Relaxed structures: amorphous As20Ge19S61

A learned potential made each cell by melting and quenching, and set its density. DFT then relaxed only the atoms.

A cell of the glass (As16Ge15S49), relaxed in r2SCAN-D3:
80
Lattice="13.2345 0 0 0 13.2345 0 0 0 13.2345" pbc="T T T"
Ge 9.269 12.911 0.292
S 10.869 3.078 0.439
S 8.393 10.894 0.419
S 2.457 12.764 0.403
Ge 12.231 1.262 0.478
Ge 4.958 3.114 1.074
S 6.628 4.6 1.228
S 11.431 7.662 1.319
S 5.573 1.06 1.666
S 0.306 4.71 1.777
As 3.213 11.143 1.819
S 3.246 7.083 1.999
S 9.044 0.76 2.249
S 1.113 10.478 2.389
S 12.75 0.901 2.606
As 11.956 5.98 2.685
Ge 8.561 10.662 2.659
S 3.446 3.401 2.755
Ge 2.243 5.276 2.813
S 7.916 8.635 3.212
S 10.692 10.997 3.346
Ge 10.812 13.224 3.335
S 6.92 11.752 3.667
S 3.407 12.306 3.764
As 10.289 4.26 3.854
As 5.976 9.665 3.976
As 1.411 11.447 4.435
S 7.701 2.47 4.601
S 1.799 5.892 4.941
S 9.026 5.766 5.008
S 12.19 4.066 5.071
As 12.851 6.238 5.079
S 10.942 0.756 5.423
S 1.929 9.469 5.448
Ge 7.931 4.106 6.11
Ge 8.894 1.327 6.154
As 6.323 9.405 6.424
S 5.118 7.675 6.708
S 4.72 11.145 6.755
As 7.344 12.932 7.156
S 5.314 2.453 7.264
S 5.967 4.396 7.253
As 9.416 10.266 7.341
As 3.096 9.768 7.379
S 9.331 3.063 7.508
S 12.34 8.959 7.871
S 11.454 10.778 8.201
As 1.732 11.73 8.412
S 8.925 8.328 8.528
S 11.545 5.728 8.573
S 8.666 11.944 8.678
As 6.528 1.31 8.864
S 1.907 7.008 9.118
S 1.02 3.48 9.156
Ge 10.97 7.791 9.193
S 3.069 0.096 9.303
Ge 0.301 5.565 9.611
As 5.126 12.488 9.563
S 11.193 2.148 10.219
S 1.002 10.635 10.268
Ge 2.057 8.724 10.617
S 4.264 9.08 10.669
Ge 13.063 3.079 11.01
S 8.606 4.318 10.991
S 5.616 5.916 11.131
S 11.274 8.331 11.376
Ge 9.733 2.591 11.83
S 13.109 5.19 11.754
S 5.553 12.375 11.813
S 8.212 0.991 12.061
S 4.151 2.626 12.284
As 5.006 7.777 12.313
S 0.808 1.802 12.542
Ge 7.297 5.389 12.461
As 10.498 6.602 12.661
S 1.386 8.208 12.66
S 11.372 12.635 12.875
Ge 4.378 0.514 13.066
As 2.912 6.593 13.05
S 8.359 7.242 13.118

A cell of the glass (As16Ge15S48), relaxed in r2SCAN-D3:
79
Lattice="13.1775 0 0 0 13.1775 0 0 0 13.1775" pbc="T T T"
As 10.935 9.709 0.048
Ge 2.762 0.976 0.097
S 5.377 6.53 1.067
S 1.892 12.369 1.108
S 9.274 4.352 1.485
As 8.365 2.265 1.62
S 7.572 12.247 1.614
S 6.143 2.811 1.66
S 9.461 9.285 1.727
S 2.835 2.356 1.834
As 9.474 11.406 2.586
S 12.921 4.346 2.8
Ge 1.842 0.631 2.856
Ge 4.641 7.523 2.943
S 3.589 9.476 2.971
S 12.791 0.809 3.076
S 0.232 7.862 3.064
Ge 9.306 4.46 3.702
Ge 6.089 2.848 3.886
As 5.609 10.273 3.913
S 3.253 6.12 3.968
S 6.493 8.188 3.992
Ge 12.289 2.696 4.142
Ge 12.466 6.119 4.064
S 10.263 6.328 4.447
S 10.097 2.54 4.523
S 8.282 11.058 4.515
S 2.837 12.887 4.6
S 6.508 0.807 4.686
S 7.29 4.565 4.69
As 1.822 7.729 4.742
S 4.129 3.057 4.936
As 9.771 9.749 5.609
As 4.47 0.953 5.72
As 13.135 10.427 5.722
S 11.197 11.482 5.768
S 0.472 6.268 5.93
S 5.012 10.56 6.12
S 13.127 2.623 6.185
As 6.818 11.347 7.238
As 11.847 4.167 7.319
S 8.317 9.796 7.516
S 0.896 11.428 7.496
S 9.883 3.121 7.954
S 5.435 4.874 8.287
S 3.006 2.369 8.473
S 12.156 8.768 8.516
As 13.165 1.223 8.803
S 10.126 6.313 8.952
Ge 12.521 10.902 9.02
S 2.444 6.56 9.232
S 10.67 12.113 9.185
As 13.142 3.641 9.442
S 6.533 1.622 9.506
Ge 4.843 3.086 9.472
S 4.632 11.467 9.64
As 2.143 0.758 9.854
As 9.583 4.245 9.865
Ge 4.418 5.884 10.012
Ge 11.233 7.732 10.282
Ge 5.858 12.976 10.574
As 11.898 0.184 10.667
S 5.693 7.528 10.728
As 1.56 8.059 10.737
S 11.464 3.675 10.952
S 0.146 11.558 11
S 7.732 11.864 11.037
S 4.417 4.113 11.406
S 12.901 6.933 11.531
S 9.709 8.796 11.544
S 1.564 1.937 11.716
Ge 3.718 11.084 11.944
S 8.533 1.791 12.601
S 4.816 0.057 12.656
S 2.526 7.497 12.708
Ge 4.719 7.96 12.68
Ge 8.572 12.75 12.876
S 5.408 9.994 13.081
S 10.679 12.004 13.07

A cell of the glass (As16Ge15S49), relaxed in r2SCAN-D3:
80
Lattice="13.2345 0 0 0 13.2345 0 0 0 13.2345" pbc="T T T"
S 4.588 1.42 0.072
S 10.156 1.886 0.136
S 7.823 12.555 0.354
S 6.239 9.412 0.495
As 10.03 13.006 0.868
S 3.028 11.421 1.104
S 9.645 9.674 1.371
As 1.284 5.697 1.466
As 7.61 10.74 1.693
S 2.797 3.966 1.759
S 12.471 4.72 1.753
S 5.448 6.191 1.987
As 5.813 3.95 2.12
S 8.108 4.457 2.334
As 1.654 12.016 2.806
S 0.343 10.117 2.912
As 7.436 6.453 2.962
S 0.917 1.826 3.221
As 12.321 0.525 3.502
Ge 12.802 3.535 3.636
Ge 5.159 12.304 3.612
S 9.181 12.453 4.037
S 11.011 2.307 4.093
S 5.724 1.134 4.518
As 9.921 10.305 4.464
S 3.057 11.824 4.523
Ge 12.393 10.672 4.731
S 3.268 5.095 4.796
S 13.231 5.135 5.105
S 4.494 8.472 5.194
S 6.778 5.636 5.28
As 6.639 9.084 5.444
S 12.799 12.719 5.505
Ge 4.702 6.328 5.837
S 6.054 11.273 5.751
S 9.77 6.945 5.883
Ge 8.152 12.221 6.018
S 12.954 9.102 6.228
As 1.741 4.634 6.512
S 1.872 2.48 6.607
S 9.517 10.605 6.691
Ge 5.656 1.219 6.752
Ge 8.077 6.164 7.278
S 7.802 0.615 7.395
S 10.453 4.168 7.414
As 11.347 6.295 7.355
S 5.461 3.21 7.589
S 7.107 8.623 7.657
S 4.067 0.159 7.83
S 4.397 6.203 8.055
As 0.396 10.155 8.139
S 3.67 9.781 8.377
Ge 3.407 2.334 8.553
Ge 5.156 8.174 8.701
S 0.674 8.152 9.203
S 10.331 7.026 9.306
S 11.681 10.585 9.264
Ge 11.036 3.587 9.466
S 13.055 4.472 9.785
S 11.058 1.407 9.864
Ge 11.861 8.496 9.994
Ge 3.68 10.611 10.461
S 5.715 11.484 10.727
S 5.807 7.76 10.783
S 8.766 9.896 10.852
S 2.081 12.075 10.861
S 9.438 4.049 10.968
As 9.275 1.799 11.252
Ge 6.68 9.69 11.576
S 4.464 4.355 11.845
As 13.022 3.971 12.011
S 3.03 9.135 11.993
S 1.246 2.198 12.07
S 11.786 8.457 12.226
S 11.122 12.1 12.321
S 1.119 5.761 12.441
Ge 10.258 10.052 12.516
As 1.583 10.752 12.7
As 6.036 3.149 12.93
Ge 3.066 3.018 12.972

A cell of the glass (As16Ge15S48), relaxed in r2SCAN-D3:
79
Lattice="13.1775 0 0 0 13.1775 0 0 0 13.1775" pbc="T T T"
As 9.617 10.772 0.531
S 9.634 8.514 0.615
S 11.842 11.158 0.709
S 1.763 10.113 0.773
As 3.149 1.079 0.991
S 6.399 2.537 1.218
S 11.483 4.798 1.29
Ge 7.556 8.053 1.325
Ge 12.877 3.083 1.462
As 12.968 9.347 1.537
S 4.543 12.721 1.738
As 6.621 0.444 2.106
S 6.742 9.947 2.117
S 1.578 4.014 2.182
S 11.942 1.534 2.748
S 7.555 6.43 2.82
As 0.511 0.078 2.871
As 3.057 2.501 3.044
As 1.106 7.376 3.597
S 10.861 7.677 3.668
S 9.254 11.851 3.979
S 6.68 1.271 4.231
As 6.143 9.178 4.228
S 1.874 1.133 4.355
S 2.169 9.227 4.431
S 12.886 11.764 4.368
S 2.757 6.069 4.546
Ge 8.885 7.097 4.541
S 5.698 11.226 5.044
Ge 7.507 12.586 5.184
Ge 10.985 12.432 5.269
As 12.391 7.608 5.4
S 7.939 8.859 5.541
S 8.74 5.183 5.661
As 3.447 7.87 5.698
S 12.314 5.404 5.847
S 10.748 1.326 6.04
Ge 10.423 5.785 7.032
S 4.726 5.29 7.115
S 10.964 11.336 7.219
S 7.724 13.03 7.385
S 10.316 7.849 7.469
S 1.995 7.677 7.561
Ge 9.941 0.095 7.759
S 1.232 4.229 7.904
S 0.494 1.292 8.121
Ge 2.812 5.755 8.214
S 3.937 2.067 8.472
S 1.331 10.766 8.457
S 10.463 4.216 8.683
S 4.957 11.766 8.911
Ge 5.582 5.675 9.145
S 6.372 7.725 9.121
Ge 0.634 12.678 9.346
As 1.896 2.665 9.351
Ge 3.108 10.912 9.774
Ge 4.357 0.484 9.923
S 6.921 4.1 9.914
As 10.611 0.829 10.079
Ge 8.996 4.89 10.202
S 3.644 5.559 10.288
S 12.043 12.308 10.569
S 9.428 7.007 10.777
S 2.372 12.834 10.934
S 3.668 9.197 10.987
Ge 7.41 7.912 11.086
S 12.98 8.944 11.074
As 9.508 10.741 11.206
S 8.985 12.98 11.244
S 7.332 10.124 11.353
S 5.664 0.821 11.647
S 9.453 3.592 11.968
Ge 1.767 8.837 12.114
As 11.557 4.41 12.214
S 12.846 2.523 12.462
S 1.461 6.751 12.812
As 12.513 7.582 12.843
As 4.757 2.523 12.913
S 6.346 7.066 12.858

A cell of the glass (As16Ge15S49), relaxed in r2SCAN-D3:
80
Lattice="13.2345 0 0 0 13.2345 0 0 0 13.2345" pbc="T T T"
As 5.004 1.526 0.144
Ge 10.022 3.363 0.295
S 3.843 11.325 0.432
S 8.109 2.722 1.31
Ge 8.313 0.498 1.468
Ge 0.445 3.38 1.48
S 3.855 2.857 1.59
S 6.953 6.738 1.603
S 10.424 13.002 1.564
As 2.184 11.679 1.919
S 11.466 3.398 1.982
As 5.069 7.982 1.952
S 1.405 5.289 2.081
S 11.808 6.992 2.426
S 2.303 9.491 2.538
S 9.299 9.358 2.673
S 0.749 1.673 2.911
S 5.848 9.87 2.937
As 6.106 5.227 3.066
Ge 2.942 1.615 3.222
S 7.216 13.006 3.259
S 3.515 12.723 3.503
As 13.115 5.703 3.734
S 4.537 6.702 3.759
Ge 10.939 8.438 3.862
S 12.278 10.245 3.981
Ge 7.605 9.237 4.113
Ge 1.019 9.316 4.356
S 7.611 5.203 4.781
As 8.871 12.548 4.804
As 5.772 2.409 5.119
S 3.492 2.681 5.091
S 1.015 7.199 5.051
Ge 7.887 7.269 5.576
S 7.927 10.726 5.769
S 10.726 5.263 5.897
S 2.164 10.415 5.925
As 10.317 7.474 6.113
S 8.281 0.661 6.493
As 6.001 0.36 6.577
S 0.738 3.969 6.719
S 6.069 3.527 7.069
S 6.636 7.59 7.434
S 12.438 9.843 7.395
Ge 12.068 4.76 7.636
As 1.414 9.363 7.773
S 5.579 1.829 8.233
As 1.61 2.588 8.231
S 11.171 2.922 8.572
S 12.613 12.882 8.646
Ge 11.627 8.514 8.994
S 8.942 5.216 9.121
S 12.513 6.444 9.119
Ge 8.086 7.252 9.099
S 9.456 9.032 9.068
S 2.359 11.008 9.124
S 3.636 7.573 9.532
As 12.831 1.747 9.57
S 2.051 4.351 9.63
Ge 3.524 9.602 10.416
Ge 12.147 11.639 10.505
As 5.019 12.73 10.586
S 12.641 9.453 10.775
S 5.511 10.531 10.835
As 2.071 7.055 11.143
S 7.135 7.083 11.11
S 9.999 11.832 11.117
As 7.998 4.976 11.202
S 7.019 0.26 11.388
S 4.513 2.675 11.475
Ge 2.612 3.814 11.722
S 10.365 1.987 11.839
S 2.535 8.95 12.299
S 13.016 12.637 12.322
As 3.366 13.163 12.464
S 0.752 2.876 12.572
S 3.279 5.747 12.557
Ge 10.878 13.19 12.639
S 9.737 5.383 12.659
S 7.382 12.401 13.104

A cell of the glass (As16Ge16S49), relaxed in r2SCAN-D3:
81
Lattice="13.2869 0 0 0 13.2869 0 0 0 13.2869" pbc="T T T"
S 10.81 9.882 0.145
As 3.903 5.548 0.248
As 9.967 11.964 0.617
S 11.55 5.763 0.787
S 4.153 12.636 0.933
Ge 2.894 10.867 1.476
S 7.926 5.275 1.77
S 0.812 11.541 1.759
Ge 10.065 4.759 2.151
S 10.372 2.568 2.325
Ge 10.541 8.486 2.387
S 0.598 8.046 2.594
S 5.64 2.017 2.877
Ge 4.998 13.15 2.928
S 8.278 8.773 3.087
S 6.991 12.137 3.08
S 3.825 9.706 3.164
Ge 0.111 10.108 3.333
Ge 8.203 6.637 3.546
S 11.246 10.411 3.527
S 0.126 4.791 3.588
S 10.284 5.893 4.08
Ge 1.026 6.702 4.333
S 3.22 6.424 4.547
As 10.561 2.352 4.602
S 12.692 1.52 4.732
S 6.556 2.068 4.729
S 3.608 13.008 4.679
Ge 7.673 0.098 4.793
S 9.91 0.199 4.83
Ge 3.116 10.848 4.955
S 6.797 6.239 5.248
Ge 0.483 3.382 5.279
S 0.915 10.714 5.305
S 2.653 3.024 5.54
As 3.266 5.04 6.314
S 0.278 7.391 6.3
As 8.356 5.335 6.619
S 6.841 12.442 6.636
S 4.069 9.779 6.712
As 7.809 10.376 6.661
S 10.024 10.846 6.735
S 13.044 4.065 7.262
As 1.135 5.788 7.619
S 6.922 4.095 7.816
S 1.837 12.434 7.92
S 9.092 7.049 7.996
S 4.738 1.584 8.179
Ge 3.047 10.666 8.514
Ge 10.254 11.897 8.685
S 11.878 0.156 8.752
S 10.118 3.338 8.899
S 7.256 10.188 8.875
Ge 3.338 0.219 9.197
S 5.647 6.913 9.293
Ge 7.571 8.017 9.302
As 3.674 3.192 9.384
S 8.601 13.196 9.367
S 2.041 8.936 9.561
As 8.183 4.198 9.743
Ge 10.29 1.309 9.825
S 10.881 10.149 9.969
S 4.331 11.692 10.027
S 2.432 1.689 10.569
S 7.141 2.468 10.792
S 12.579 6.332 10.875
As 5.456 3.959 11.051
As 4.719 7.847 11.198
As 2.906 6.111 11.311
S 8.311 8.021 11.449
As 1.237 9.548 11.626
Ge 9.42 9.944 11.608
As 11.187 4.925 12.006
S 12.397 2.979 12.058
As 10.546 1.678 12.252
As 0.868 7.139 12.318
S 8.234 11.621 12.442
S 11.565 12.994 12.61
S 4.544 3.417 13.014
S 5.714 6.769 12.957
S 3.029 9.372 13.084
